Relaxed structures from a DFT study of gaseous Ti(OiPr)3; name: triisopropoxotitanium

They can include metastable forms and fragments. An ion may have rearranged or come apart. Learned potentials proposed many of the starting structures.

The neutral form of Ti(OiPr)3 (9 C, 21 H, 3 O and 1 Ti atoms, doublet), relaxed in ωB97X-D3(BJ):
34
pbc="F F F"
Ti 0.113 0.165 0.609
C -0.993 -3.068 1.783
C -1.319 -1.808 2.58
C -2.821 -1.593 2.738
O -0.746 -0.681 1.959
H -1.394 -3.967 2.278
H 0.097 -3.186 1.675
H -1.432 -3.001 0.773
H -0.867 -1.898 3.587
H -3.297 -1.503 1.748
H -3.286 -2.437 3.273
H -3.019 -0.669 3.302
C 0.388 -2.573 -2.248
C 1.302 -1.402 -1.898
C 1.356 -0.351 -3.002
O 0.863 -0.808 -0.699
H -0.639 -2.212 -2.422
H 0.736 -3.086 -3.159
H 0.364 -3.302 -1.424
H 2.324 -1.789 -1.724
H 2.011 0.483 -2.709
H 1.738 -0.783 -3.941
H 0.347 0.052 -3.19
C 1.003 4.062 1.182
C 0.22 3.308 0.111
C 0.886 3.386 -1.26
O 0.075 1.963 0.496
H 0.504 3.972 2.158
H 1.087 5.131 0.928
H 2.02 3.645 1.272
H -0.794 3.747 0.04
H 1.9 2.956 -1.213
H 0.305 2.819 -2.003
H 0.966 4.43 -1.602

The cation of Ti(OiPr)3 (9 C, 21 H, 3 O and 1 Ti atoms, charge +1, singlet), relaxed in ωB97X-D3(BJ):
34
pbc="F F F"
Ti 1.319 -0.253 0.709
C -1.559 -2.927 0.519
C -0.752 -2.346 1.667
C -1.53 -1.385 2.548
O 0.395 -1.657 1.11
H -2.396 -3.52 0.916
H -0.937 -3.584 -0.107
H -1.976 -2.122 -0.108
H -0.321 -3.158 2.274
H -1.938 -0.554 1.951
H -2.371 -1.911 3.023
H -0.894 -0.971 3.345
C 1.041 -1.851 -2.48
C 1.748 -0.514 -2.348
C 1.094 0.614 -3.128
O 1.787 -0.133 -0.95
H -0.011 -1.767 -2.161
H 1.055 -2.18 -3.529
H 1.536 -2.625 -1.873
H 2.807 -0.611 -2.64
H 1.624 1.564 -2.966
H 1.119 0.384 -4.204
H 0.041 0.733 -2.827
C 0.666 3.201 0.039
C 0.32 2.599 1.389
C -1.162 2.632 1.722
O 0.759 1.219 1.42
H 1.745 3.127 -0.166
H 0.389 4.266 0.022
H 0.115 2.691 -0.767
H 0.897 3.093 2.188
H -1.746 2.119 0.941
H -1.358 2.151 2.691
H -1.507 3.675 1.779

The anion of Ti(OiPr)3 (9 C, 21 H, 3 O and 1 Ti atoms, charge -1, singlet), relaxed in ωB97X-D3(BJ):
34
pbc="F F F"
Ti -0.068 0.311 0.625
C -0.92 -3.009 1.693
C -1.394 -1.812 2.524
C -2.923 -1.784 2.632
O -0.928 -0.62 1.995
H -1.244 -3.968 2.135
H 0.18 -3.002 1.62
H -1.322 -2.932 0.669
H -0.987 -1.936 3.554
H -3.362 -1.679 1.626
H -3.315 -2.704 3.101
H -3.24 -0.916 3.232
C 0.488 -2.557 -2.049
C 1.231 -1.228 -1.877
C 1.049 -0.326 -3.102
O 0.809 -0.581 -0.73
H -0.594 -2.366 -2.14
H 0.833 -3.102 -2.946
H 0.646 -3.196 -1.166
H 2.317 -1.459 -1.786
H 1.607 0.613 -2.966
H 1.403 -0.819 -4.025
H -0.018 -0.072 -3.216
C 1.245 4.067 1.184
C 0.308 3.396 0.173
C 0.988 3.232 -1.191
O -0.13 2.176 0.659
H 0.736 4.171 2.155
H 1.565 5.068 0.84
H 2.137 3.437 1.336
H -0.57 4.066 0.031
H 1.872 2.58 -1.088
H 0.296 2.748 -1.898
H 1.306 4.204 -1.609
